Relaxed point defects in NdZnAsO (R-3m)

Each is one defect in a periodic cell, named by the atoms that it adds and removes. Nearby atoms may have rearranged, and its site needn't be the most stable one. Unless it was free, the lattice is the bulk crystal's, which may come from another functional.

One interstitial As atom (As15Nd14O14Zn14, charge -2, atomic moments summing to 0.8 μB), loosely relaxed in r2SCAN:
57
Lattice="-10.1245 -3.5072 0 -8.0996 7.0145 0 -2.0249 -1.1691 -10.5648" pbc="T T T"
O -10.276 -3.435 -9.69
O -12.113 -0.019 -9.661
O -4.016 0.007 -9.686
O -8.135 0.072 -9.668
O -10.164 3.448 -9.667
O -16.201 -0.296 -9.596
O -13.938 3.656 -9.621
Nd -12.168 -2.322 -9.109
Nd -8.065 -2.329 -9.125
Nd -18.213 1.084 -9.12
Nd -6.073 1.059 -9.092
Nd -14.162 1.16 -9.054
Nd -10.135 1.159 -9.096
Nd -12.063 4.711 -9.087
As -14.164 -1.185 -6.966
As -10.104 -1.178 -6.985
As -6.061 -1.202 -6.954
As -16.19 2.33 -6.962
As -12.143 2.318 -6.971
As -8.1 2.32 -6.953
As -10.079 5.838 -6.969
Zn -10.097 -3.497 -6.203
Zn -12.129 -0.012 -6.189
Zn -8.077 -0.007 -6.189
Zn -4.029 -0.018 -6.205
Zn -14.163 3.492 -6.168
Zn -10.123 3.501 -6.186
Zn -6.07 3.503 -6.213
Zn -14.195 -1.164 -4.379
Zn -10.152 -1.156 -4.386
Zn -6.085 -1.171 -4.355
Zn -12.184 2.329 -4.369
Zn -8.125 2.35 -4.358
Zn -16.216 2.352 -4.4
Zn -10.128 5.848 -4.376
As -10.134 -3.486 -3.599
As -12.174 0.013 -3.584
As -8.116 0.009 -3.602
As -4.053 0.014 -3.615
As -14.186 3.514 -3.603
As -10.172 3.513 -3.596
As -6.09 3.537 -3.612
Nd -8.116 -2.331 -1.511
Nd -10.109 1.152 -1.456
Nd -2.017 1.18 -1.471
Nd -6.078 1.279 -1.476
Nd -8.187 4.641 -1.481
Nd -14.21 1.161 -1.44
Nd -12.163 4.763 -1.445
O -6.074 -0.872 -0.969
O -10.163 -1.151 -0.904
O -16.438 2.188 -0.946
O -12.002 2.264 -0.876
O -8.135 2.33 -0.881
O -4.016 2.268 -0.9
O -10.085 5.906 -0.9
As -14.177 3.507 0.001

One interstitial Zn atom (As14Nd14O14Zn15, charge +2), relaxed in r2SCAN:
57
Lattice="-10.1245 -3.5072 0 -8.0996 7.0145 0 -2.0249 -1.1691 -10.5648" pbc="T T T"
O -10.132 -3.504 -9.681
O -16.2 -0.007 -9.703
O -12.157 0.022 -9.679
O -8.098 -0.001 -9.689
O -4.041 -0.008 -9.677
O -14.173 3.52 -9.679
O -10.128 3.512 -9.688
Nd -12.147 -2.326 -9.096
Nd -8.111 -2.337 -9.102
Nd -18.222 1.156 -9.122
Nd -14.19 1.175 -9.116
Nd -10.118 1.164 -9.106
Nd -6.066 1.165 -9.12
Nd -12.144 4.672 -9.124
As -10.115 -1.166 -6.988
As -14.161 -1.102 -7.008
As -16.271 2.307 -7.009
As -8.037 2.285 -7.013
As -6.048 -1.186 -6.948
As -12.15 2.352 -6.945
As -10.119 5.833 -6.949
Zn -4.024 0.13 -6.291
Zn -14.297 3.443 -6.293
Zn -9.997 3.445 -6.294
Zn -10.123 -3.469 -6.168
Zn -12.118 -0.004 -6.164
Zn -8.099 -0.017 -6.165
Zn -6.069 3.508 -6.177
Zn -12.152 4.671 -5.276
Zn -14.211 -1.164 -4.402
Zn -10.122 -1.165 -4.394
Zn -16.211 2.309 -4.401
Zn -8.09 2.363 -4.41
Zn -6.202 -1.106 -4.281
Zn -12.172 2.201 -4.278
Zn -10.011 5.917 -4.281
As -10.061 -3.47 -3.56
As -12.165 -0.073 -3.56
As -4.054 -0.01 -3.623
As -8.158 0.061 -3.561
As -14.177 3.52 -3.624
As -10.148 3.525 -3.626
As -6.083 3.513 -3.58
Nd -14.175 1.158 -1.472
Nd -6.079 1.175 -1.464
Nd -2.008 1.165 -1.452
Nd -8.087 4.677 -1.468
Nd -8.099 -2.324 -1.449
Nd -10.132 1.174 -1.449
Nd -12.153 4.684 -1.445
O -10.121 -1.161 -0.866
O -6.07 -1.172 -0.882
O -16.19 2.337 -0.89
O -12.156 2.348 -0.891
O -8.101 2.341 -0.881
O -4.041 2.319 -0.89
O -10.123 5.835 -0.89

One interstitial Zn atom (As14Nd14O14Zn15, charge +1, atomic moments summing to 0.6 μB), loosely relaxed in r2SCAN:
57
Lattice="-10.1245 -3.5072 0 -8.0996 7.0145 0 -2.0249 -1.1691 -10.5648" pbc="T T T"
O -10.127 -3.5 -9.686
O -16.2 -0.007 -9.695
O -12.158 0.004 -9.685
O -8.108 0.004 -9.689
O -4.045 -0.006 -9.675
O -14.173 3.516 -9.682
O -10.13 3.516 -9.683
Nd -12.145 -2.335 -9.103
Nd -8.106 -2.336 -9.111
Nd -18.219 1.165 -9.12
Nd -14.181 1.172 -9.118
Nd -10.131 1.168 -9.11
Nd -6.075 1.16 -9.118
Nd -12.148 4.674 -9.119
As -10.12 -1.166 -6.988
As -6.093 -1.177 -6.963
As -14.173 -1.125 -7.002
As -16.245 2.308 -7.006
As -12.139 2.313 -6.979
As -8.049 2.305 -7.006
As -10.088 5.856 -6.963
Zn -4.034 0.093 -6.285
Zn -14.251 3.441 -6.289
Zn -10.026 3.459 -6.29
Zn -10.101 -3.474 -6.174
Zn -12.129 -0.015 -6.176
Zn -8.115 -0.001 -6.172
Zn -6.068 3.505 -6.178
Zn -12.15 4.676 -5.281
Zn -14.196 -1.155 -4.394
Zn -10.126 -1.162 -4.391
Zn -16.226 2.31 -4.393
Zn -8.075 2.345 -4.396
Zn -6.172 -1.116 -4.281
Zn -12.159 2.248 -4.286
Zn -10.044 5.913 -4.281
As -10.081 -3.472 -3.563
As -12.154 -0.04 -3.567
As -8.15 0.039 -3.562
As -4.058 0.025 -3.591
As -14.206 3.502 -3.609
As -10.102 3.514 -3.608
As -6.075 3.51 -3.579
Nd -14.18 1.169 -1.466
Nd -10.126 1.178 -1.451
Nd -6.069 1.172 -1.46
Nd -2.021 1.168 -1.451
Nd -12.152 4.679 -1.451
Nd -8.094 4.675 -1.461
Nd -8.105 -2.332 -1.45
O -10.126 -1.162 -0.873
O -6.07 -1.176 -0.889
O -16.199 2.332 -0.884
O -12.154 2.344 -0.893
O -8.093 2.337 -0.881
O -4.043 2.337 -0.885
O -10.126 5.837 -0.89

As in place of one Zn atom (As15Nd14O14Zn13, charge +1), loosely relaxed in r2SCAN:
56
Lattice="-10.1245 -3.5072 0 -8.0996 7.0145 0 -2.0249 -1.1691 -10.5648" pbc="T T T"
O -10.113 -3.492 -9.67
O -16.196 0 -9.686
O -12.149 0.001 -9.671
O -8.107 0.007 -9.67
O -4.059 0.009 -9.684
O -14.174 3.503 -9.678
O -10.117 3.507 -9.68
Nd -12.152 -2.343 -9.104
Nd -8.091 -2.337 -9.089
Nd -18.211 1.164 -9.106
Nd -14.179 1.156 -9.1
Nd -10.121 1.167 -9.093
Nd -6.079 1.174 -9.104
Nd -12.153 4.675 -9.114
As -10.121 5.839 -7.072
As -14.171 -1.164 -6.978
As -10.124 -1.164 -6.978
As -6.081 -1.181 -6.985
As -16.179 2.323 -6.98
As -12.155 2.324 -6.981
As -8.081 2.319 -6.98
Zn -10.085 -3.495 -6.28
Zn -4.073 0.014 -6.283
Zn -10.112 3.47 -6.298
Zn -12.141 -0.004 -6.204
Zn -8.098 -0.007 -6.197
Zn -14.164 3.514 -6.204
Zn -6.07 3.506 -6.202
Zn -6.117 -1.179 -4.395
Zn -14.161 -1.118 -4.4
Zn -10.146 -1.138 -4.396
Zn -16.171 2.307 -4.397
Zn -12.192 2.344 -4.397
Zn -8.061 2.336 -4.4
As -10.142 5.832 -4.352
As -10.072 -3.479 -3.58
As -12.147 0.026 -3.573
As -8.119 0.013 -3.58
As -4.103 0.038 -3.577
As -14.181 3.528 -3.58
As -10.116 3.454 -3.56
As -6.064 3.507 -3.572
Nd -14.17 1.17 -1.455
Nd -8.069 -2.329 -1.43
Nd -10.127 1.145 -1.428
Nd -6.089 1.184 -1.433
Nd -2.024 1.182 -1.447
Nd -12.156 4.675 -1.436
Nd -8.078 4.67 -1.442
O -10.117 -1.182 -0.877
O -6.063 -1.163 -0.868
O -16.192 2.346 -0.878
O -12.141 2.343 -0.877
O -8.104 2.338 -0.873
O -4.049 2.329 -0.88
O -10.117 5.839 -0.886

Nd in place of one Zn atom (As14Nd15O14Zn13, charge +1), relaxed in r2SCAN:
56
Lattice="-10.1245 -3.5072 0 -8.0996 7.0145 0 -2.0249 -1.1691 -10.5648" pbc="T T T"
O -10.114 -3.497 -9.667
O -16.2 0.005 -9.687
O -12.151 -0.016 -9.672
O -8.114 0.015 -9.669
O -4.054 -0.011 -9.69
O -14.157 3.513 -9.692
O -10.128 3.528 -9.689
Nd -12.155 4.669 -9.153
Nd -12.143 -2.342 -9.095
Nd -8.096 -2.325 -9.081
Nd -18.202 1.17 -9.099
Nd -14.17 1.154 -9.093
Nd -10.136 1.166 -9.079
Nd -6.086 1.17 -9.089
As -14.183 -1.154 -6.996
As -10.123 -1.155 -6.987
As -6.087 -1.189 -7.004
As -16.169 2.333 -6.993
As -12.159 2.319 -6.998
As -8.072 2.32 -6.998
As -10.134 5.832 -7.036
Zn -10.034 -3.464 -6.239
Zn -12.151 -0.013 -6.203
Zn -8.092 -0.002 -6.198
Zn -4.14 0.052 -6.238
Zn -10.111 3.401 -6.239
Zn -14.148 3.513 -6.206
Zn -6.076 3.523 -6.203
Zn -6.173 -1.217 -4.403
Zn -14.224 -1.073 -4.398
Zn -10.141 -1.07 -4.395
Zn -16.1 2.335 -4.401
Zn -12.179 2.262 -4.399
Zn -7.999 2.287 -4.403
Nd -10.141 5.845 -4.29
As -9.895 -3.374 -3.561
As -12.185 -0.028 -3.57
As -8.115 0.001 -3.572
As -4.305 0.146 -3.57
As -10.093 3.235 -3.573
As -14.113 3.508 -3.578
As -6.09 3.564 -3.567
Nd -10.127 1.131 -1.451
Nd -14.167 1.171 -1.467
Nd -8.054 -2.321 -1.447
Nd -6.11 1.2 -1.442
Nd -2.033 1.226 -1.443
Nd -12.189 4.644 -1.441
Nd -8.044 4.66 -1.442
O -10.126 5.841 -1.005
O -10.12 -1.194 -0.866
O -6.045 -1.159 -0.858
O -16.182 2.339 -0.867
O -12.144 2.33 -0.867
O -4.05 2.341 -0.864
O -8.117 2.353 -0.857

Zn in place of one As atom (As13Nd14O14Zn15, charge +2, atomic moments summing to 0.5 μB), relaxed in r2SCAN:
56
Lattice="-10.1245 -3.5072 0 -8.0996 7.0145 0 -2.0249 -1.1691 -10.5648" pbc="T T T"
O -10.112 -3.498 -9.717
O -16.19 0.003 -9.706
O -12.145 0.007 -9.703
O -8.095 0.015 -9.687
O -4.021 -0.003 -9.689
O -14.167 3.519 -9.708
O -10.124 3.547 -9.693
Nd -12.126 -2.317 -9.162
Nd -18.194 1.174 -9.165
Nd -12.166 4.674 -9.167
Nd -8.095 -2.331 -9.125
Nd -14.164 1.174 -9.135
Nd -10.119 1.193 -9.119
Nd -6.061 1.174 -9.117
As -14.099 -1.219 -6.977
As -10.142 -1.157 -7.005
As -6.04 -1.14 -6.982
As -16.17 2.261 -7.003
As -12.128 2.382 -6.986
As -8.124 2.393 -6.984
Zn -10.042 5.886 -6.845
Zn -12.14 0.019 -6.161
Zn -8.107 0.022 -6.173
Zn -6.04 3.439 -6.169
Zn -14.173 3.526 -6.191
Zn -9.857 -3.386 -6.145
Zn -4.105 0.018 -6.063
Zn -10.134 3.429 -6.091
Zn -14.176 -1.159 -4.354
Zn -6.121 -1.176 -4.363
Zn -12.195 2.329 -4.356
Zn -8.099 2.33 -4.361
Zn -10.247 5.8 -4.35
Zn -10.162 -1.153 -4.346
Zn -16.2 2.291 -4.347
As -10.19 -3.537 -3.697
As -12.168 0.014 -3.584
As -8.126 0.002 -3.602
As -4.096 0.014 -3.56
As -14.204 3.514 -3.606
As -10.144 3.494 -3.587
As -6.082 3.488 -3.585
Nd -8.082 -2.327 -1.494
Nd -14.167 1.163 -1.493
Nd -10.127 1.175 -1.483
Nd -6.086 1.184 -1.46
Nd -2.03 1.178 -1.484
Nd -12.166 4.676 -1.492
Nd -8.097 4.679 -1.487
O -10.119 -1.177 -0.923
O -6.082 -1.167 -0.891
O -16.202 2.344 -0.925
O -12.147 2.339 -0.895
O -4.04 2.326 -0.883
O -8.101 2.355 -0.888
O -10.127 5.844 -0.915
